Relaxed structures from a DFT study of one HF molecule in hydrogenated amorphous silicon carbide (SiC:H) with 42% H (modelled as Si40C44H60)

They can include metastable forms, forms that only their symmetry keeps from distorting, and reference structures, such as a clean host or a free molecule. Many lattices were held, and may come from another functional. Learned potentials proposed many of the starting structures, and made any amorphous part.

A cell of the film with one added HF (44 C, 1 F, 61 H and 40 Si atoms), relaxed in r2SCAN+rVV10:
146
Lattice="11.5108 0.0147 0.3365 0.017 11.3964 0.351 0.337 0.3487 11.2962" pbc="T T T"
C 2.868 0.783 0.285
H 0.665 6.467 0.277
H 7.409 1.227 0.369
Si 1.1 1.456 0.445
H 10.195 3.806 0.449
H 6.614 8.054 0.532
C 4.167 3.729 0.59
H 8.915 6.182 0.615
H 3.233 4.292 0.702
C 8.015 0.479 0.928
C 11.135 0.317 1.012
Si 10.338 8.066 0.973
H 5.343 10.138 1.104
Si 9.59 1.469 1.242
H 6.894 5.362 1.439
C 9.424 6.559 1.512
H 4.582 3.541 1.585
Si 1.676 8.914 1.706
H 10.175 5.796 1.77
C 1.037 2.518 1.999
H 1.773 3.333 2.031
C 5.246 10.5 2.135
H 1.901 5.705 2.208
Si 6.719 0.15 2.294
H 4.7 6.681 2.277
Si 3.571 11.428 2.258
H 6.687 8.435 2.386
C 11.225 8.899 2.443
H 6.201 1.54 2.497
H 11.562 2.994 2.468
H 7.775 4.261 2.482
C 7.165 5.176 2.488
H 9.626 1.978 2.644
Si 2.31 7.045 2.709
H 8.271 8.984 2.78
Si 8.282 6.63 2.948
C 2.757 9.866 2.926
Si 11.018 10.678 2.875
H 6.246 4.96 3.026
H 3.766 2.262 3.093
C 4.178 7.191 3.103
C 7.469 8.31 3.141
Si 4.423 9.107 3.209
C 3.348 1.266 3.281
H 9.637 10.855 3.376
Si 1.499 1.467 3.548
H 11.39 4.946 3.824
C 0.639 11.166 4.024
H 3.842 0.883 4.182
C 1.23 7.723 4.191
Si 10.872 8.085 4.215
H 4.109 4.789 4.293
H 1.88 5.07 4.298
C 7.288 11.009 4.371
C 9.378 6.637 4.468
Si 1.805 9.689 4.496
H 8.324 11.32 4.511
H 0.627 3.419 4.642
H 6.662 0.238 4.692
Si 4.512 6.176 4.69
Si 6.921 9.199 4.731
H 8.532 3.697 4.78
H 6.453 4.776 4.948
Si 10.45 5.232 4.948
C 5.073 9.248 4.949
H 10.001 2.752 5.03
H 9.785 0.425 5.087
C 1.234 2.609 5.06
H 2.226 3.064 5.201
Si 1.595 6.203 5.202
C 9.48 3.665 5.334
C 6.269 5.766 5.379
H 4.805 8.281 5.405
H 4.52 0.334 5.811
Si 7.973 6.568 5.817
C 10.592 9.158 5.782
Si 11.011 11.036 5.768
C 3.196 6.598 6.071
F 5.802 2.605 6.153
C 7.567 8.313 6.286
H 5.958 5.507 6.405
C 11.485 5.919 6.411
C 2.521 9.807 6.398
Si 4.4 10.261 6.355
H 8.268 11.468 6.527
H 6.087 1.972 6.8
Si 0.6 2.132 6.778
H 3.425 5.858 6.855
Si 9.077 9.141 6.905
Si 11.399 7.78 6.998
Si 2.33 8.034 7.015
C 11.552 0.344 7.066
Si 9.179 3.772 7.165
C 8.43 5.523 7.398
C 8.482 10.897 7.434
H 5.383 7.148 7.532
Si 0.272 4.915 7.621
H 8.157 2.809 7.669
H 1.727 4.61 7.734
H 7.421 5.223 7.74
Si 6.385 8.217 7.741
H 3.8 0.415 7.916
C 5.502 9.858 7.872
Si 1.541 10.78 7.858
H 6.399 1.036 7.972
C 10.817 3.34 8.016
C 10.009 8.072 8.238
H 4.453 3.136 8.425
Si 6.903 11.007 8.434
Si 9.991 11.394 8.423
C 2.858 0.317 8.474
Si 2.187 2.073 8.577
Si 8.877 6.711 8.784
C 2.732 7.786 8.824
H 4.866 9.829 8.767
H 2.576 6.713 9.012
H 3.799 7.969 8.999
H 11.505 5.774 9.144
C 3.63 3.131 9.154
H 3.308 4.173 9.285
C 7.328 7.646 9.295
Si 10.426 9.426 9.448
C 0.66 10.053 9.412
C 9.944 0.88 9.679
Si 10.695 2.605 9.774
H 6.641 6.927 9.774
C 0.928 2.027 9.926
H 9.355 5.946 9.97
Si 1.704 8.695 10.1
C 7.256 10.655 10.21
H 4.81 10.987 10.448
H 11.499 6.985 10.492
Si 3.365 11.191 10.601
H 5.638 1.939 10.653
Si 7.717 8.892 10.65
Si 4.278 2.534 10.849
H 6.399 11.024 10.773
Si 11.61 11.698 10.777
C 0.517 7.555 10.921
C 9.511 9.396 11.112
Si 8.81 11.221 11.059
H 8.912 3.662 11.224
C 9.95 3.319 11.338
C 2.78 9.557 11.313
H 5.211 4.725 11.351
H 3.712 8.984 11.481

A cell of the film with one added HF (44 C, 1 F, 61 H and 40 Si atoms), relaxed in r2SCAN+rVV10:
146
Lattice="11.5108 0.0147 0.3365 0.017 11.3964 0.351 0.337 0.3487 11.2962" pbc="T T T"
C 2.869 0.774 0.283
H 0.659 6.493 0.286
H 7.406 1.235 0.377
H 10.181 3.817 0.443
Si 1.109 1.434 0.471
H 6.607 8.062 0.533
C 4.21 3.705 0.577
H 8.9 6.196 0.613
H 3.282 4.27 0.708
C 8.013 0.485 0.932
C 11.134 0.316 1.01
Si 10.328 8.073 0.973
H 5.345 10.136 1.107
Si 9.588 1.474 1.243
H 6.895 5.355 1.443
C 9.414 6.565 1.511
H 4.651 3.499 1.557
Si 1.672 8.909 1.71
H 10.168 5.802 1.756
C 1.042 2.506 2.009
H 1.78 3.321 2.016
C 5.246 10.498 2.138
H 1.901 5.701 2.208
Si 6.719 0.148 2.297
H 4.698 6.68 2.284
Si 3.571 11.422 2.259
H 6.681 8.436 2.388
C 11.22 8.901 2.447
H 6.199 1.538 2.505
H 11.57 2.99 2.464
H 7.761 4.259 2.502
C 7.158 5.178 2.495
H 9.633 1.982 2.645
Si 2.306 7.04 2.711
H 8.264 8.985 2.784
Si 8.278 6.633 2.95
C 2.755 9.864 2.928
Si 11.017 10.678 2.877
H 6.232 4.976 3.026
H 3.764 2.259 3.088
C 4.176 7.19 3.109
C 7.461 8.311 3.144
Si 4.42 9.106 3.214
C 3.349 1.262 3.281
H 9.636 10.867 3.372
Si 1.5 1.464 3.557
H 11.39 4.955 3.814
C 0.637 11.166 4.026
H 3.847 0.874 4.177
C 1.228 7.726 4.193
Si 10.869 8.089 4.217
H 4.108 4.79 4.306
H 1.881 5.073 4.302
C 7.29 11.008 4.373
C 9.374 6.641 4.468
Si 1.802 9.688 4.498
H 8.328 11.312 4.512
H 0.623 3.416 4.643
H 6.671 0.233 4.703
Si 4.506 6.181 4.698
Si 6.917 9.2 4.735
H 8.543 3.706 4.764
H 6.456 4.777 4.949
Si 10.452 5.239 4.941
H 10.005 2.757 5.032
C 5.069 9.254 4.953
H 9.785 0.432 5.084
C 1.233 2.611 5.065
H 2.222 3.074 5.203
Si 1.592 6.208 5.204
C 9.484 3.673 5.329
C 6.267 5.763 5.391
H 4.799 8.289 5.413
H 4.517 0.343 5.82
Si 7.975 6.574 5.824
C 10.586 9.162 5.782
Si 11.007 11.037 5.769
C 3.192 6.601 6.076
C 7.564 8.316 6.289
H 5.957 5.511 6.419
C 11.48 5.923 6.404
C 2.517 9.809 6.399
Si 4.397 10.266 6.363
H 8.269 11.479 6.532
Si 0.595 2.134 6.781
H 3.416 5.863 6.863
Si 9.071 9.15 6.909
Si 11.394 7.785 6.998
Si 2.324 8.036 7.021
C 11.548 0.348 7.067
Si 9.174 3.779 7.16
C 8.434 5.532 7.403
C 8.478 10.902 7.436
H 5.387 7.149 7.536
H 8.136 2.82 7.638
Si 0.256 4.933 7.623
Si 6.382 8.226 7.746
H 1.71 4.631 7.761
H 7.426 5.238 7.753
H 3.795 0.411 7.928
H 6.388 1.053 7.941
C 5.498 9.861 7.875
Si 1.535 10.779 7.857
C 10.81 3.345 8.015
C 10.008 8.082 8.242
H 4.519 2.937 8.4
Si 6.887 11.045 8.431
Si 9.984 11.398 8.422
C 2.85 0.305 8.479
Si 2.198 2.065 8.571
Si 8.878 6.722 8.791
C 2.716 7.787 8.829
H 4.863 9.83 8.771
H 2.546 6.717 9.029
H 3.784 7.963 9.009
C 3.694 3.071 9.114
H 11.445 5.81 9.116
H 3.473 4.143 9.18
C 7.326 7.655 9.297
C 0.656 10.07 9.419
Si 10.42 9.435 9.455
C 9.946 0.887 9.681
Si 10.671 2.612 9.769
H 6.64 6.935 9.777
C 0.933 2.07 9.938
H 9.347 5.955 9.979
Si 1.692 8.699 10.104
C 7.251 10.665 10.208
H 1.292 3.787 10.391
H 4.808 10.975 10.449
H 11.502 6.978 10.508
F 1.528 4.695 10.628
Si 3.364 11.177 10.603
H 5.65 1.888 10.675
Si 7.708 8.905 10.651
Si 4.3 2.512 10.841
H 6.4 11.044 10.774
Si 11.605 11.71 10.779
C 0.504 7.572 10.928
C 9.503 9.408 11.116
Si 8.802 11.227 11.059
H 8.898 3.657 11.229
C 9.94 3.323 11.339
H 5.249 4.697 11.326
C 2.775 9.551 11.317
H 3.703 8.97 11.48

A cell of the film with one added HF (44 C, 1 F, 61 H and 40 Si atoms), relaxed in r2SCAN+rVV10:
146
Lattice="11.5108 0.0147 0.3365 0.017 11.3964 0.351 0.337 0.3487 11.2962" pbc="T T T"
C 2.855 0.786 0.263
H 0.649 6.478 0.257
H 7.388 1.232 0.35
Si 1.089 1.465 0.422
H 10.175 3.818 0.429
H 6.601 8.062 0.51
C 4.19 3.715 0.574
H 8.894 6.194 0.593
H 3.265 4.286 0.709
C 8.002 0.488 0.905
C 11.123 0.327 0.99
Si 10.321 8.075 0.951
H 5.319 10.143 1.077
Si 9.581 1.479 1.218
H 6.86 5.365 1.443
C 9.408 6.566 1.489
H 4.62 3.521 1.562
H 10.16 5.802 1.74
Si 1.661 8.919 1.685
C 1.023 2.527 1.976
H 1.759 3.343 2.007
C 5.232 10.502 2.11
H 1.892 5.711 2.188
Si 3.554 11.433 2.235
Si 6.726 0.104 2.259
H 4.69 6.687 2.26
H 6.189 1.519 2.444
H 11.549 3.004 2.443
H 7.793 4.263 2.441
H 6.662 8.413 2.365
C 11.212 8.907 2.421
C 7.165 5.164 2.48
H 9.609 1.986 2.622
Si 2.297 7.052 2.69
H 8.246 8.974 2.752
Si 8.274 6.626 2.932
C 2.744 9.873 2.905
Si 11.007 10.686 2.852
H 6.269 4.923 3.046
H 3.735 2.28 3.063
C 4.166 7.198 3.084
C 7.446 8.3 3.119
Si 4.407 9.112 3.191
C 3.335 1.277 3.253
H 9.626 10.864 3.35
Si 1.483 1.476 3.525
H 6.181 2.182 3.725
H 11.387 4.967 3.804
C 0.626 11.176 4.001
H 3.825 0.902 4.16
C 1.219 7.734 4.171
Si 10.86 8.095 4.195
H 4.099 4.801 4.279
H 1.873 5.082 4.282
C 7.283 10.997 4.341
C 9.37 6.648 4.449
Si 1.792 9.699 4.477
H 8.319 11.304 4.487
F 6.174 2.637 4.565
H 0.628 3.433 4.623
H 6.662 0.216 4.675
Si 4.503 6.188 4.674
Si 6.906 9.19 4.711
H 8.527 3.705 4.758
Si 10.444 5.245 4.929
C 5.059 9.26 4.928
C 1.228 2.618 5.039
H 9.999 2.765 5.008
H 6.429 4.784 4.961
H 9.774 0.437 5.061
H 2.224 3.066 5.179
Si 1.585 6.216 5.186
C 9.478 3.68 5.308
C 6.255 5.785 5.371
H 4.78 8.297 5.387
Si 10.998 11.047 5.747
H 4.516 0.354 5.785
Si 7.964 6.579 5.801
C 10.579 9.17 5.759
C 3.186 6.614 6.052
C 7.557 8.323 6.267
Si 4.392 10.28 6.337
H 5.943 5.56 6.405
C 11.476 5.933 6.393
C 2.511 9.823 6.374
H 8.258 11.494 6.512
Si 0.589 2.142 6.757
H 3.415 5.877 6.84
Si 9.063 9.159 6.886
C 11.539 0.356 7.045
Si 11.387 7.795 6.977
Si 2.318 8.051 6.993
Si 9.166 3.779 7.138
C 8.424 5.534 7.378
C 8.469 10.911 7.412
H 5.372 7.165 7.516
H 8.132 2.82 7.622
Si 0.258 4.926 7.603
H 1.713 4.624 7.726
H 7.415 5.237 7.723
Si 6.372 8.237 7.723
C 5.491 9.873 7.849
Si 1.528 10.791 7.836
H 3.789 0.424 7.9
H 6.382 1.065 7.931
C 10.805 3.349 7.993
C 9.997 8.086 8.217
H 4.472 3.073 8.404
Si 6.879 11.056 8.409
Si 9.974 11.407 8.4
C 2.845 0.323 8.453
Si 2.179 2.08 8.558
H 4.853 9.844 8.744
Si 8.867 6.725 8.762
C 2.715 7.798 8.802
H 2.554 6.724 8.983
H 3.782 7.977 8.98
C 3.644 3.118 9.126
H 11.483 5.783 9.126
H 3.358 4.173 9.234
C 7.316 7.657 9.272
Si 10.411 9.439 9.427
C 0.646 10.065 9.391
C 9.933 0.892 9.659
H 6.629 6.938 9.75
Si 10.684 2.616 9.751
C 0.918 2.04 9.905
H 9.344 5.961 9.949
Si 1.687 8.704 10.078
C 7.242 10.664 10.185
H 4.796 10.986 10.431
H 11.482 6.994 10.472
H 5.633 1.918 10.645
Si 7.7 8.905 10.626
Si 3.351 11.193 10.578
Si 4.278 2.526 10.828
H 6.389 11.042 10.75
Si 11.598 11.709 10.753
C 0.5 7.565 10.899
Si 8.796 11.229 11.029
C 9.497 9.407 11.091
H 8.896 3.667 11.198
C 9.935 3.328 11.316
H 5.232 4.707 11.326
C 2.764 9.561 11.292
H 3.695 8.985 11.457

A cell of the film with one added HF (44 C, 1 F, 61 H and 40 Si atoms), relaxed in r2SCAN+rVV10:
146
Lattice="11.5108 0.0147 0.3365 0.017 11.3964 0.351 0.337 0.3487 11.2962" pbc="T T T"
C 3.388 4.013 0.234
C 2.869 0.818 0.291
H 0.711 6.471 0.301
H 7.385 1.194 0.415
Si 1.095 1.461 0.464
H 10.178 3.8 0.468
H 6.639 8.032 0.565
H 8.972 6.16 0.655
C 11.14 0.311 1.025
C 8.025 0.46 0.956
Si 10.378 8.061 0.992
H 5.375 10.162 1.137
Si 9.597 1.46 1.255
H 3.434 4.106 1.317
H 6.965 5.349 1.481
C 9.484 6.553 1.544
Si 1.71 8.924 1.722
F 5.428 3.234 1.823
H 10.241 5.801 1.813
Si 3.568 0.063 1.917
C 0.993 2.505 2.029
H 1.685 3.354 2.068
H 5.863 2.457 2.192
H 1.909 5.718 2.238
C 5.271 10.521 2.168
H 4.723 6.689 2.296
H 6.705 8.392 2.417
H 11.498 2.934 2.504
C 7.224 5.204 2.539
C 11.257 8.897 2.463
H 7.809 4.274 2.567
H 6.351 1.446 2.732
H 9.613 1.964 2.66
Si 2.333 7.053 2.731
Si 6.813 11.454 2.692
H 8.279 8.994 2.803
C 2.783 9.885 2.942
Si 11.04 10.673 2.889
Si 8.34 6.636 2.976
H 3.729 2.302 3.084
H 6.292 5.023 3.06
C 4.203 7.199 3.124
C 7.497 8.299 3.167
Si 4.442 9.118 3.234
C 3.345 1.295 3.289
H 9.659 10.846 3.386
Si 1.492 1.465 3.565
H 11.428 4.954 3.845
C 0.651 11.158 4.045
H 3.844 0.925 4.194
C 1.26 7.726 4.215
Si 10.902 8.084 4.241
H 4.13 4.792 4.309
H 1.911 5.068 4.322
C 7.348 10.943 4.418
C 9.417 6.639 4.502
Si 1.829 9.692 4.515
H 8.391 11.229 4.556
H 6.735 0.189 4.731
H 0.638 3.419 4.663
Si 4.536 6.177 4.708
H 8.571 3.717 4.771
Si 6.941 9.153 4.772
H 10.025 2.753 5.036
H 6.473 4.761 4.967
Si 10.488 5.233 4.971
C 5.093 9.243 4.974
H 9.799 0.415 5.103
C 1.232 2.601 5.08
H 2.227 3.048 5.229
Si 1.625 6.203 5.226
C 9.509 3.67 5.341
C 6.292 5.748 5.409
H 4.797 8.282 5.425
H 4.558 0.334 5.836
Si 8.003 6.551 5.848
C 10.609 9.148 5.806
Si 11.021 11.021 5.788
C 3.225 6.598 6.093
C 7.585 8.285 6.323
H 5.978 5.501 6.437
C 11.518 5.912 6.437
C 2.542 9.807 6.412
Si 4.425 10.258 6.385
H 8.284 11.457 6.562
Si 0.592 2.112 6.79
H 3.453 5.86 6.879
Si 9.093 9.127 6.934
Si 11.423 7.774 7.024
Si 2.355 8.035 7.035
C 11.556 0.325 7.084
Si 9.189 3.759 7.172
C 8.454 5.508 7.424
C 8.495 10.876 7.462
H 8.148 2.793 7.632
Si 0.285 4.898 7.647
H 5.407 7.123 7.569
H 1.737 4.588 7.785
H 7.445 5.218 7.772
Si 6.401 8.2 7.778
H 3.795 0.402 7.928
C 5.517 9.839 7.901
Si 1.547 10.763 7.873
H 6.414 1.028 7.982
C 10.818 3.326 8.029
H 4.546 2.646 8.332
C 10.031 8.058 8.264
Si 9.998 11.376 8.446
C 2.855 0.291 8.484
Si 6.909 11.017 8.461
Si 2.183 2.047 8.559
Si 8.902 6.697 8.812
C 2.762 7.79 8.843
H 4.877 9.816 8.794
H 3.659 4.081 8.885
C 3.736 2.992 8.986
H 2.599 6.718 9.036
H 3.83 7.965 9.014
H 11.503 5.754 9.17
C 7.351 7.626 9.326
C 0.674 10.044 9.434
Si 10.443 9.412 9.476
C 9.956 0.869 9.701
Si 10.7 2.597 9.789
H 6.671 6.902 9.807
C 0.941 2.035 9.937
H 9.38 5.933 9.998
Si 1.742 8.704 10.122
C 7.273 10.63 10.237
H 11.552 6.987 10.511
H 4.835 11.067 10.46
Si 3.383 11.221 10.615
Si 7.737 8.872 10.681
Si 4.148 2.674 10.824
H 6.417 11.002 10.801
Si 11.626 11.695 10.791
H 5.597 2.334 10.906
C 0.563 7.559 10.944
H 4.455 5.065 11.107
C 9.533 9.382 11.141
Si 8.825 11.202 11.078
H 8.903 3.638 11.234
H 2.731 4.672 11.18
C 2.819 9.577 11.33
C 9.945 3.307 11.352
H 3.752 9.005 11.496

A cell of the film with one added HF (44 C, 1 F, 61 H and 40 Si atoms), relaxed in r2SCAN+rVV10:
146
Lattice="11.2553 -0.079 0.1815 -0.0796 11.4437 -0.0946 0.1815 -0.0948 11.2771" pbc="T T T"
Si 0.397 6.783 0.043
C 0.793 2.998 0.055
H 6.087 7.758 0.098
C 6.626 2.821 0.371
C 2.007 5.906 0.357
C 1.692 0.095 0.609
H 9.583 5.566 0.575
H 1.765 8.853 0.682
H 3.259 3.574 0.878
Si 7.9 1.586 1.006
Si 1.915 4.188 0.992
H 2.695 6.474 0.993
H 4.335 9.975 1.011
C 9.372 2.811 1.089
H 4.456 1.688 1.211
H 6.393 3.509 1.199
Si 8.832 7.986 1.163
Si 11.016 11.256 1.205
H 7.597 5.794 1.321
Si 11.009 2.047 1.569
C 10.693 7.645 1.556
C 8.035 9.683 1.625
H 8.99 3.672 1.655
H 6.971 9.434 1.76
H 11.214 8.539 1.905
C 7.821 6.629 1.999
C 4.193 1.415 2.235
Si 2.376 0.741 2.262
H 6.859 7.011 2.356
H 10.677 6.962 2.419
H 5.4 10.368 2.518
C 7.406 0.958 2.774
C 0.872 1.861 2.829
H 4.023 4.189 2.773
C 1.484 4.638 2.788
H 0.434 4.985 2.765
H 8.348 6.221 2.871
Si 5.545 0.342 3.042
C 10.438 10.803 2.987
Si 8.499 10.891 3.035
H 2.085 5.511 3.067
Si 4.296 2.888 3.426
H 8.565 3.415 3.537
H 9.663 8.156 3.828
H 2.137 10.076 3.784
C 2.023 11.165 3.763
Si 1.442 3.182 3.922
Si 0.373 0.51 4.006
Si 7.547 2.418 3.953
Si 10.154 9.461 4.339
C 5.868 3.122 4.358
H 6.066 5.897 4.36
F 3.335 7.99 4.365
H 6.972 8.207 4.635
C 2.998 2.462 4.706
C 5.032 0.324 4.873
C 8.638 10.402 4.873
Si 3.156 0.582 5.121
H 9.799 4.694 5.109
H 3.297 5.446 5.147
H 3.833 8.113 5.162
H 5.219 10.781 5.16
Si 5.732 4.762 5.259
H 0.879 8.58 5.356
Si 5.862 1.794 5.721
C 7.81 1.86 5.727
Si 7.619 9.075 5.662
Si 0.097 3.089 5.751
H 10.216 6.644 5.802
C 11.204 9.008 5.833
C 10.968 1.079 5.931
C 3.95 4.979 5.9
Si 9.105 0.493 6.098
C 9.891 4.165 6.065
H 0.226 9.99 6.207
Si 3.24 3.289 6.334
Si 8.279 3.455 6.646
H 4.436 8.298 6.553
H 6.231 10.961 6.647
H 4.013 5.689 6.729
C 6.818 4.748 6.799
H 10.162 4.923 6.807
Si 10.212 7.706 6.837
C 6.564 9.952 6.834
C 2.573 0.258 6.945
H 2.515 8.983 6.921
C 1.474 3.079 7.102
C 8.409 8.104 7.138
C 4.787 2.364 7.174
Si 1.028 1.224 7.277
H 2.783 7.122 7.51
Si 5.258 9.007 7.593
Si 7.304 6.493 7.73
H 0.18 6.1 7.85
C 8.769 0.047 7.895
Si 2.628 10.097 7.881
H 8.661 2.943 7.987
H 1.253 3.616 8.035
Si 3.977 0.877 8.063
Si 5.786 3.692 8.092
Si 7.879 9.85 8.121
H 7.919 0.691 8.188
H 2.362 5.73 8.437
C 10.972 6.956 8.402
H 10.474 9.784 8.438
C 4.395 10.484 8.413
H 9.581 0.343 8.549
C 2.719 6.768 8.546
C 5.919 7.525 8.632
H 8.392 4.481 8.736
H 6.763 2.911 8.89
C 0.498 0.857 9.067
C 8.2 5.503 9.056
H 3.019 2.671 9.177
C 4.819 4.696 9.348
Si 4.461 6.531 9.307
Si 1.193 7.697 9.259
H 10.843 1.36 9.438
C 1.591 9.558 9.376
H 3.847 4.221 9.508
Si 11.258 10.454 9.51
C 3.307 1.706 9.62
H 10.158 3.072 9.584
Si 9.68 6.352 9.692
C 7.166 9.953 9.928
H 7.567 5.426 9.954
Si 5.354 10.587 10.027
H 9.285 8.611 10.087
Si 7.008 8.116 10.172
H 4.114 1.952 10.315
H 5.353 4.526 10.295
H 5.558 0.562 10.505
Si 1.708 1.374 10.502
C 8.81 7.744 10.54
H 2.638 5.778 10.644
H 4.374 6.901 10.73
H 7.298 3.311 10.864
Si 10.587 3.523 10.936
C 10.495 5.357 11.038
H 4.454 8.601 11.109
Si 2.431 9.858 11.079
C 10.269 10.352 11.078
H 5.872 2.351 11.241
C 4.284 9.678 11.235
H 10.421 9.29 11.295
Si 8.381 10.659 11.297

A cell of the film with one added HF (44 C, 1 F, 61 H and 40 Si atoms), relaxed in r2SCAN+rVV10:
146
Lattice="11.2553 -0.079 0.1815 -0.0796 11.4437 -0.0946 0.1815 -0.0948 11.2771" pbc="T T T"
Si 0.399 6.784 0.044
C 0.795 2.998 0.055
H 6.088 7.766 0.103
C 6.629 2.82 0.365
C 2.01 5.91 0.362
C 1.695 0.094 0.607
H 9.587 5.565 0.575
H 1.758 8.855 0.685
H 3.263 3.576 0.876
Si 7.903 1.586 1.004
Si 1.919 4.191 0.99
H 2.695 6.474 1.007
H 4.337 9.948 1.01
C 9.375 2.811 1.089
H 4.456 1.69 1.208
H 6.394 3.51 1.191
Si 8.832 7.988 1.162
Si 11.018 11.255 1.204
H 7.647 5.767 1.353
Si 11.012 2.046 1.567
C 10.69 7.641 1.558
C 8.035 9.685 1.625
H 8.993 3.672 1.655
H 6.971 9.435 1.759
H 11.211 8.533 1.912
C 7.811 6.64 2
C 4.194 1.417 2.232
Si 2.377 0.74 2.259
H 6.821 7.021 2.271
H 10.67 6.953 2.418
H 5.4 10.369 2.511
C 7.406 0.96 2.772
C 0.874 1.859 2.828
H 4.026 4.191 2.775
C 1.491 4.637 2.788
H 0.444 4.994 2.766
H 8.295 6.291 2.921
Si 5.546 0.341 3.037
C 10.439 10.802 2.986
Si 8.499 10.891 3.034
H 2.103 5.504 3.059
F 4.251 7.317 3.288
Si 4.294 2.886 3.424
H 8.562 3.42 3.536
H 4.91 6.801 3.73
H 9.664 8.155 3.829
H 2.135 10.073 3.777
C 2.026 11.163 3.761
Si 1.442 3.18 3.92
Si 0.374 0.509 4.005
Si 7.549 2.418 3.951
Si 10.151 9.461 4.339
C 5.868 3.123 4.355
H 6.054 5.888 4.359
H 6.979 8.204 4.636
C 2.999 2.46 4.705
C 5.034 0.324 4.869
C 8.637 10.404 4.872
Si 3.159 0.579 5.122
H 9.803 4.695 5.105
H 3.288 5.431 5.136
H 5.219 10.779 5.153
Si 5.722 4.739 5.276
H 0.874 8.578 5.364
Si 5.863 1.789 5.721
C 7.81 1.862 5.725
Si 0.097 3.087 5.749
Si 7.615 9.079 5.665
H 10.215 6.648 5.805
C 11.2 9.01 5.834
C 10.969 1.079 5.929
C 3.942 4.978 5.896
Si 9.105 0.492 6.099
C 9.892 4.166 6.061
H 0.227 9.991 6.207
Si 3.237 3.284 6.335
H 4.414 8.31 6.546
Si 8.281 3.456 6.642
H 6.223 10.96 6.648
H 4 5.699 6.717
C 6.819 4.754 6.796
H 10.163 4.924 6.803
Si 10.209 7.709 6.841
C 6.561 9.953 6.838
C 2.575 0.26 6.944
H 2.508 8.985 6.918
C 1.472 3.079 7.102
C 8.407 8.108 7.14
C 4.788 2.364 7.172
Si 1.03 1.223 7.277
H 2.8 7.137 7.519
Si 5.241 8.994 7.572
Si 7.304 6.503 7.735
H 0.18 6.101 7.85
C 8.769 0.049 7.896
Si 2.631 10.095 7.879
H 8.661 2.946 7.983
H 1.253 3.617 8.033
Si 3.979 0.872 8.065
Si 5.785 3.691 8.092
Si 7.871 9.855 8.123
H 7.921 0.695 8.189
H 2.368 5.734 8.433
C 10.974 6.958 8.403
H 10.475 9.785 8.436
C 4.396 10.487 8.415
H 9.583 0.344 8.549
C 2.725 6.772 8.551
C 5.923 7.526 8.637
H 8.403 4.485 8.725
H 6.769 2.915 8.883
C 8.205 5.504 9.05
C 0.5 0.857 9.067
H 3.019 2.673 9.175
C 4.819 4.694 9.344
Si 4.468 6.531 9.312
Si 1.196 7.698 9.26
H 10.844 1.359 9.438
C 1.592 9.558 9.376
H 3.843 4.223 9.496
Si 11.26 10.453 9.509
C 3.309 1.709 9.618
H 10.16 3.072 9.584
Si 9.682 6.353 9.693
H 7.571 5.419 9.947
C 7.166 9.955 9.93
Si 5.35 10.581 10.027
H 9.284 8.611 10.087
Si 7.006 8.118 10.174
H 4.116 1.955 10.313
H 5.345 4.517 10.294
H 5.55 0.552 10.523
Si 1.711 1.374 10.5
C 8.809 7.743 10.541
H 2.645 5.789 10.651
H 4.386 6.887 10.739
H 7.301 3.309 10.858
Si 10.59 3.524 10.935
C 10.498 5.357 11.037
H 4.444 8.587 11.099
Si 2.431 9.855 11.08
C 10.27 10.352 11.077
H 5.876 2.347 11.235
C 4.282 9.664 11.233
H 10.423 9.29 11.294
Si 8.381 10.659 11.295
